Relaxed point defects in Ba2HfS4 (I4/mmm)

Each is one defect in a periodic cell, named by the atoms that it adds and removes. Nearby atoms may have rearranged, and its site needn't be the most stable one. Unless it was free, the lattice is the bulk crystal's, which may come from another functional.

One S vacancy (Ba18Hf9S35), relaxed in r2SCAN+rVV10:
62
Lattice="-7.3873 -7.3873 -7.8663 -14.7745 0 -15.7325 14.7745 14.7745 0" pbc="T T T"
S -14.775 -4.712 -18.272
S -10.063 0 -18.272
S -4.991 4.991 -18.343
Ba -7.387 2.505 -17.963
Ba -2.505 7.387 -17.963
Ba -12.286 -2.489 -17.941
S -9.837 2.469 -15.775
Hf -4.937 4.937 -15.751
S -2.469 9.837 -15.775
Hf -9.855 0 -15.728
S -7.387 4.927 -15.725
S -4.927 7.387 -15.725
Hf 0 9.855 -15.728
S -12.381 0 -15.446
S 0 12.381 -15.446
Ba -12.12 -2.654 -13.527
Ba -7.387 2.458 -13.51
Ba -2.458 7.387 -13.51
S -9.736 0 -13.17
S -5.039 0 -13.17
S -4.933 4.933 -13.169
S 0 5.039 -13.17
S 0 9.736 -13.17
S -2.397 2.397 -10.477
S -7.387 -2.675 -10.406
S 2.675 7.387 -10.406
Ba -4.882 0 -10.096
Ba 0 4.882 -10.096
Ba 4.898 9.876 -10.075
S -7.387 0 -8
S 0 7.387 -8
S -4.918 -2.45 -7.908
S -2.46 0 -7.859
Hf -2.45 2.45 -7.885
S -4.918 2.45 -7.908
S 0 2.46 -7.859
S -2.45 4.918 -7.908
S 2.45 4.918 -7.908
Hf 2.468 7.387 -7.862
S 2.45 9.857 -7.908
S 4.918 12.324 -7.908
Hf 7.387 12.307 -7.862
S 4.994 7.387 -7.579
S 7.387 9.781 -7.579
Ba -4.733 -4.733 -5.66
Ba 0 0 -5.714
Ba 4.733 4.733 -5.66
Ba 4.733 10.042 -5.66
Ba -4.929 0 -5.644
Ba 0 4.929 -5.644
S -2.454 -2.454 -5.302
S -2.454 2.454 -5.302
S 2.454 2.454 -5.302
S 0 0 -2.627
S 4.991 4.991 -2.611
S 9.784 9.784 -2.611
Ba 2.489 2.489 -2.209
Ba 12.286 12.286 -2.209
Ba 7.387 7.387 -2.082
Hf 0 0 -0.274
Hf 4.937 4.937 -0.019
Hf 9.837 9.837 -0.019
